Relaxed structures from a DFT study of the reaction Ga (adatom) + Al (top layer) → Ga (top layer) + Al (adatom) (incorporation of an adatom) on clean AlAs(110)

They can include metastable forms and reference structures, such as a clean host or a free molecule. Learned potentials proposed many of the starting structures, and made any amorphous part.

A slab (Al30As30GaH12, net moment 1 μB), relaxed in r2SCAN+rVV10 with the first 24 atoms held:
73
Lattice="12.0183 0 0 0 11.331 0 0 0 22.5" pbc="T T F"
H 0 0.912 6
H 4.006 0.912 6
H 8.012 0.912 6
H 2.003 3.366 6.041
H 6.009 3.366 6.041
H 10.015 3.366 6.041
H 0 6.578 6
H 4.006 6.578 6
H 8.012 6.578 6
H 2.003 9.031 6.041
H 6.009 9.031 6.041
H 10.015 9.031 6.041
Al 0 0 7.29
Al 4.006 0 7.29
Al 8.012 0 7.29
As 2.003 4.249 7.29
As 6.009 4.249 7.29
As 10.015 4.249 7.29
Al 0 5.665 7.29
Al 4.006 5.665 7.29
Al 8.012 5.665 7.29
As 2.003 9.915 7.29
As 6.009 9.915 7.29
As 10.015 9.915 7.29
As 0.004 1.343 9.325
As 4.001 1.343 9.325
As 8.012 1.338 9.316
Al 2.003 2.767 9.278
Al 6.009 2.753 9.258
Al 10.015 2.752 9.255
As 0.009 7.008 9.321
As 3.999 7.009 9.319
As 8.012 7.031 9.299
Al 2.002 8.43 9.27
Al 5.997 8.426 9.267
Al 10.029 8.425 9.267
As 2.003 4.157 11.325
As 6.008 4.187 11.267
As 10.016 4.192 11.258
Al 0.01 5.602 11.315
Al 3.997 5.599 11.306
Al 8.01 5.609 11.262
As 2.004 9.795 11.323
As 5.993 9.805 11.305
As 10.031 9.803 11.305
Al 0.007 11.235 11.296
Al 3.999 11.238 11.298
Al 8.013 11.195 11.255
As 8.018 1.319 13.217
As 8.012 7.095 13.241
As 4.012 1.34 13.304
As 12.011 1.333 13.306
Al 6.021 2.754 13.265
Al 10.015 2.761 13.254
As 4.026 7.017 13.327
As 11.999 7.004 13.347
Al 1.998 2.747 13.385
Al 2 8.435 13.431
Al 6.004 8.51 13.434
Al 10.026 8.504 13.431
Al 0.065 5.008 14.718
Ga 3.914 5.044 14.733
Al 8 5.259 14.745
Al 4.02 10.814 14.865
Al 12.006 10.806 14.867
Al 8.017 11.109 15.202
As 6.091 3.986 15.45
As 9.918 3.986 15.437
As 2.006 9.679 15.545
As 2.002 3.885 15.602
As 6.028 9.709 15.559
As 9.999 9.7 15.56
Al 8.012 2.266 16.073

A slab (Al30As30GaH12, net moment 1 μB), relaxed in r2SCAN+rVV10 with the first 24 atoms held:
73
Lattice="12.0183 0 0 0 11.331 0 0 0 22.5" pbc="T T F"
H 0 0.912 6
H 4.006 0.912 6
H 8.012 0.912 6
H 2.003 3.366 6.041
H 6.009 3.366 6.041
H 10.015 3.366 6.041
H 0 6.578 6
H 4.006 6.578 6
H 8.012 6.578 6
H 2.003 9.031 6.041
H 6.009 9.031 6.041
H 10.015 9.031 6.041
Al 0 0 7.29
Al 4.006 0 7.29
Al 8.012 0 7.29
As 2.003 4.249 7.29
As 6.009 4.249 7.29
As 10.015 4.249 7.29
Al 0 5.665 7.29
Al 4.006 5.665 7.29
Al 8.012 5.665 7.29
As 2.003 9.915 7.29
As 6.009 9.915 7.29
As 10.015 9.915 7.29
Al 2.001 8.414 9.249
As 8.022 1.34 9.321
As 12.011 1.348 9.32
As 4.008 1.37 9.296
Al 1.993 2.762 9.267
Al 6.028 2.759 9.266
Al 10.012 2.764 9.27
As 4.005 7.001 9.317
As 8.017 7.004 9.331
As 12.011 7.006 9.324
Al 6.008 8.417 9.259
Al 10.013 8.432 9.277
As 1.999 9.859 11.246
As 1.988 4.139 11.308
As 6.026 4.139 11.305
As 10.019 4.116 11.331
Al 4.009 5.529 11.261
Al 8.024 5.566 11.307
Al 12.008 5.566 11.293
As 10.009 9.827 11.32
As 6.008 9.868 11.254
Al 4.004 11.28 11.257
Al 8.016 11.28 11.33
Al 12.003 11.261 11.302
As 4.012 1.439 13.236
As 4.05 7.007 13.199
Al 2.033 8.395 13.21
As 0.005 7.012 13.286
As 8.012 6.996 13.317
Al 6.049 8.476 13.277
As 0.025 1.317 13.353
As 7.984 1.331 13.371
Al 10.007 2.745 13.437
Al 1.994 2.839 13.432
Al 6.028 2.847 13.434
Al 10.004 8.429 13.387
Al 8.067 10.539 14.574
Al 4.005 10.94 14.741
Al 11.925 10.744 14.845
Al 8.001 5.136 14.868
Al 0.009 5.167 14.859
Ga 3.997 5.472 15.238
As 2.079 9.658 15.388
As 10.027 4.008 15.54
As 5.865 9.642 15.511
As 2.015 4.052 15.555
As 5.978 4.051 15.568
As 10.022 9.544 15.611
Al 3.991 7.906 15.965

A slab (Al30As30GaH12, net moment 1 μB), relaxed in r2SCAN+rVV10 with the first 24 atoms held:
73
Lattice="12.0183 0 0 0 11.331 0 0 0 22.5" pbc="T T F"
H 0 0.912 6
H 4.006 0.912 6
H 8.012 0.912 6
H 2.003 3.366 6.041
H 6.009 3.366 6.041
H 10.015 3.366 6.041
H 0 6.578 6
H 4.006 6.578 6
H 8.012 6.578 6
H 2.003 9.031 6.041
H 6.009 9.031 6.041
H 10.015 9.031 6.041
Al 0 0 7.29
Al 4.006 0 7.29
Al 8.012 0 7.29
As 2.003 4.249 7.29
As 6.009 4.249 7.29
As 10.015 4.249 7.29
Al 0 5.665 7.29
Al 4.006 5.665 7.29
Al 8.012 5.665 7.29
As 2.003 9.915 7.29
As 6.009 9.915 7.29
As 10.015 9.915 7.29
Al 6.009 2.746 9.243
As 0 1.338 9.324
As 4.003 1.34 9.324
As 8.016 1.34 9.323
Al 1.998 2.757 9.267
Al 10.02 2.757 9.268
As 0 7.01 9.324
As 3.998 7.023 9.307
As 8.021 7.023 9.308
Al 1.996 8.435 9.276
Al 6.01 8.425 9.263
Al 10.023 8.435 9.276
As 6.009 4.214 11.22
As 1.989 4.154 11.303
As 10.028 4.154 11.304
Al -0.001 5.611 11.32
Al 3.973 5.595 11.271
Al 8.044 5.598 11.275
As 2 9.814 11.321
As 6.01 9.806 11.292
As 10.019 9.814 11.32
Al 0 11.248 11.307
Al 4.007 11.228 11.295
Al 8.013 11.228 11.294
Al 6.009 2.776 13.187
As 4.02 1.337 13.282
As 7.998 1.339 13.28
As -0.001 1.352 13.313
As 3.992 7.027 13.272
As 8.026 7.018 13.288
As -0.001 7.06 13.336
Al 2.014 2.758 13.364
Al 10.004 2.761 13.368
Al 6.013 8.435 13.364
Al 2.014 8.502 13.446
Al 10 8.5 13.443
Ga 3.907 5.186 14.808
Al 8.098 5.168 14.815
Al 12.013 5.181 14.845
Al 12.015 10.86 14.915
Al 4.075 11.019 15.129
Al 7.934 11.018 15.119
As 6 4.037 15.359
As 1.983 3.969 15.529
As 10.036 3.965 15.532
As 6.006 9.574 15.478
As 2.027 9.744 15.567
As 9.982 9.745 15.563
Al 5.978 1.481 16.194
